Relaxed crystal structures

Ag12RuO4(PO4)3 (F222), relaxed in r2SCAN:
{"group": "F222", "cell": {"a": 12.154, "b": 11.844, "c": 12.339}, "sites": [["Ru", "4a", 0, 0, 0], ["P", "4b", 0, 0, 0.5], ["P", "4c", 0.25, 0.25, 0.25], ["P", "4d", 0.25, 0.25, 0.75], ["O", "16k", 0.0777, 0.0831, 0.1013], ["O", "16k", 0.0747, 0.0763, 0.571], ["O", "16k", 0.3235, 0.3246, 0.324], ["O", "16k", 0.3241, 0.3245, 0.8235], ["Ag", "16k", 0.1288, 0.2438, 0.0023], ["Ag", "16k", -0.0031, 0.1256, 0.2615], ["Ag", "16k", 0.2516, 0.0004, 0.1254]]}

Ag10Ru(PO4)4F (C2), relaxed in r2SCAN:
{"group": "I2", "cell": {"a": 8.485, "b": 11.909, "c": 8.684, "beta": 88.14}, "sites": [["Ru", "2a", 0, 0.0944, 0], ["F", "2a", 0, 0.2583, 0], ["Ag", "2a", 0, 0.4657, 0], ["Ag", "2a", 0, 0.7091, 0], ["Ag", "4c", 0.368, 0.8622, 0.1075], ["Ag", "4c", 0.8801, 0.1375, 0.3823], ["Ag", "4c", 0.3626, 0.3726, 0.1008], ["Ag", "4c", 0.8692, 0.6455, 0.3362], ["P", "4c", 0.2658, 0.1131, 0.2466], ["P", "4c", 0.2114, 0.8997, 0.7794], ["O", "4c", 0.0875, 0.0918, 0.2109], ["O", "4c", 0.3421, -0.0003, 0.284], ["O", "4c", 0.3503, 0.1711, 0.1109], ["O", "4c", 0.2633, 0.1882, 0.3922], ["O", "4c", 0.1898, 0.9945, 0.9048], ["O", "4c", 0.2399, 0.9565, 0.6202], ["O", "4c", 0.0621, 0.8258, 0.7737], ["O", "4c", 0.3541, 0.8298, 0.8266]]}

Ag10Ru(PO4)4F (C2), relaxed in r2SCANh:
{"group": "I2", "cell": {"a": 8.506, "b": 11.852, "c": 8.701, "beta": 88.89}, "sites": [["Ru", "2a", 0, 0.0918, 0], ["F", "2a", 0, 0.2562, 0], ["Ag", "2a", 0, 0.4653, 0], ["Ag", "2a", 0, 0.7138, 0], ["Ag", "4c", 0.3694, 0.8631, 0.1086], ["Ag", "4c", 0.8784, 0.139, 0.3797], ["Ag", "4c", 0.3611, 0.3719, 0.1001], ["Ag", "4c", 0.8724, 0.6438, 0.3409], ["P", "4c", 0.2645, 0.1129, 0.2484], ["P", "4c", 0.2116, 0.8999, 0.7796], ["O", "4c", 0.0878, 0.0899, 0.2106], ["O", "4c", 0.3419, -0.0001, 0.2869], ["O", "4c", 0.3478, 0.1704, 0.1134], ["O", "4c", 0.2617, 0.1887, 0.3922], ["O", "4c", 0.1893, 0.9934, 0.9058], ["O", "4c", 0.2381, 0.9583, 0.6225], ["O", "4c", 0.0646, 0.8245, 0.7717], ["O", "4c", 0.355, 0.8307, 0.8265]]}

Ag11Mo(PO4)4 (I-4), relaxed in r2SCAN:
{"group": "I-4", "cell": {"a": 8.525, "c": 12.071}, "sites": [["Mo", "2a", 0, 0, 0], ["Ag", "2b", 0, 0, 0.5], ["Ag", "4e", 0, 0, 0.2564], ["Ag", "8g", 0.122, 0.3595, 0.8665], ["Ag", "8g", 0.1127, 0.3691, 0.365], ["P", "8g", 0.2405, 0.245, 0.1136], ["O", "8g", 0.2275, 0.1018, 0.0318], ["O", "8g", 0.2429, 0.3968, 0.0433], ["O", "8g", 0.0945, 0.2421, 0.1901], ["O", "8g", 0.3914, 0.2311, 0.183]]}

Ag11AlTcO4(PO4)3 (P1), relaxed in r2SCAN:
{"group": "P1", "cell": {"a": 8.535, "b": 8.542, "c": 8.262, "alpha": 63.55, "beta": 62.44, "gamma": 94.71}, "sites": [["Tc", "1a", -0.0113, 0.0345, 0.0128], ["Al", "1a", 0.1346, 0.1391, 0.2203], ["P", "1a", 0.6624, 0.6465, 0.2299], ["P", "1a", 0.3314, 0.9031, 0.7868], ["P", "1a", 0.893, 0.3692, 0.7629], ["O", "1a", 0.2148, 0.183, -0.0441], ["O", "1a", 0.1903, 0.3625, 0.1755], ["O", "1a", 0.8918, 0.0115, 0.3423], ["O", "1a", 0.2253, 0.0094, 0.3619], ["O", "1a", 0.7229, 0.8652, 0.1293], ["O", "1a", 0.7369, 0.6164, 0.0396], ["O", "1a", 0.7547, 0.5705, 0.3573], ["O", "1a", 0.4473, 0.5554, 0.3832], ["O", "1a", 0.1179, 0.8575, 0.9551], ["O", "1a", 0.4317, 0.8587, 0.9088], ["O", "1a", 0.4216, 0.118, 0.6092], ["O", "1a", 0.3446, 0.7939, 0.6811], ["O", "1a", 0.8681, 0.2411, 0.9873], ["O", "1a", 0.7086, 0.4092, 0.8063], ["O", "1a", 0.9285, 0.2591, 0.6524], ["O", "1a", 1.0604, 0.5521, 0.6297], ["Ag", "1a", 0.4812, 0.5169, 0.0369], ["Ag", "1a", 0.7749, 0.7124, 0.5684], ["Ag", "1a", 0.2264, 0.2341, 0.4996], ["Ag", "1a", 0.3018, 0.5061, 0.7506], ["Ag", "1a", 0.0058, 0.8078, 0.7069], ["Ag", "1a", 0.2416, 0.7006, 0.2715], ["Ag", "1a", 0.4837, 0.9628, 0.255], ["Ag", "1a", 0.7622, 0.019, 0.6657], ["Ag", "1a", 0.5425, 0.2679, 0.7286], ["Ag", "1a", 0.6929, 0.216, 0.3034], ["Ag", "1a", 0.9798, 0.4735, 0.2509]]}

Ag10Tc(PO4)4F (I-4), relaxed in r2SCAN:
{"group": "I-4", "cell": {"a": 8.651, "c": 11.817}, "sites": [["Tc", "2a", 0, 0, 0], ["F", "2b", 0, 0, 0.5], ["Ag", "4e", 0, 0, 0.3189], ["Ag", "8g", 0.1863, 0.3969, 0.8779], ["Ag", "8g", 0.111, 0.3741, 0.3609], ["P", "8g", 0.2065, 0.2252, 0.1243], ["O", "8g", 0.2105, 0.0977, 0.0289], ["O", "8g", 0.204, 0.3837, 0.0655], ["O", "8g", 0.0532, 0.2011, 0.1902], ["O", "8g", 0.3468, 0.204, 0.2017]]}

Ag10AuTc(PO4)4 (I-4), relaxed in r2SCAN:
{"group": "I-4", "cell": {"a": 9.074, "c": 11.506}, "sites": [["Tc", "2a", 0, 0, 0], ["Au", "2b", 0, 0, 0.5], ["Ag", "4e", 0, 0, 0.259], ["Ag", "8g", 0.237, 0.422, 0.8684], ["Ag", "8g", 0.1149, 0.3703, 0.3772], ["P", "8g", 0.1945, 0.2386, 0.122], ["O", "8g", 0.1875, 0.1162, 0.0245], ["O", "8g", 0.1916, 0.3884, 0.0612], ["O", "8g", 0.0517, 0.2252, 0.1967], ["O", "8g", 0.3297, 0.2111, 0.1986]]}

Ag12RhWO8(PO4)2 (F23), relaxed in r2SCAN:
{"group": "F23", "cell": {"a": 12.251}, "sites": [["Rh", "4a", 0, 0, 0], ["P", "4b", 0.5, 0.5, 0.5], ["W", "4c", 0.25, 0.25, 0.25], ["P", "4d", 0.75, 0.75, 0.75], ["O", "16e", 0.0889, 0.0889, 0.0889], ["O", "16e", 0.5733, 0.5733, 0.5733], ["O", "16e", 0.3344, 0.3344, 0.3344], ["O", "16e", 0.823, 0.823, 0.823], ["Ag", "48h", 0.1184, 0.2499, -0.0074]]}

Ag11ScRuO4(PO4)3 (P1), relaxed in r2SCAN:
{"group": "P1", "cell": {"a": 8.246, "b": 8.415, "c": 8.969, "alpha": 61.14, "beta": 60.62, "gamma": 90.24}, "sites": [["Sc", "1a", 0.0145, 0.0062, -0.0537], ["Ru", "1a", 0.0743, 0.098, 0.2595], ["P", "1a", 0.6133, 0.6186, 0.2498], ["P", "1a", 0.3627, 0.9348, 0.7207], ["P", "1a", 0.8674, 0.3128, 0.8429], ["O", "1a", 0.084, -0.0586, 0.1469], ["O", "1a", 0.2567, 0.3257, -0.0048], ["O", "1a", 0.8641, -0.118, 0.5271], ["O", "1a", -0.0034, 0.2473, 0.3783], ["O", "1a", 0.7616, 0.8168, 0.0595], ["O", "1a", 0.5846, 0.4862, 0.1851], ["O", "1a", 0.6934, 0.5247, 0.3855], ["O", "1a", 0.4138, 0.6424, 0.3741], ["O", "1a", 0.1419, 0.8031, 0.8595], ["O", "1a", 0.4499, 0.8479, 0.8478], ["O", "1a", 0.3284, 0.1253, 0.6972], ["O", "1a", 0.4772, 0.9537, 0.5153], ["O", "1a", 0.8737, 0.187, 1.0354], ["O", "1a", 0.6514, 0.2893, 0.9146], ["O", "1a", 0.9631, 0.2138, 0.725], ["O", "1a", 0.9911, 0.5199, 0.7117], ["Ag", "1a", 0.5017, 0.5459, -0.0722], ["Ag", "1a", 0.7472, 0.683, 0.4979], ["Ag", "1a", 0.2521, 0.34, 0.374], ["Ag", "1a", 0.2892, 0.534, 0.7079], ["Ag", "1a", 0.0248, 0.8158, 0.6722], ["Ag", "1a", 0.2372, 0.7685, 0.2602], ["Ag", "1a", 0.3929, 0.0624, 0.282], ["Ag", "1a", 0.7413, 0.0239, 0.7338], ["Ag", "1a", 0.5062, 0.2642, 0.7642], ["Ag", "1a", 0.7483, 0.2518, 0.2925], ["Ag", "1a", 0.0719, 0.5431, 0.1508]]}
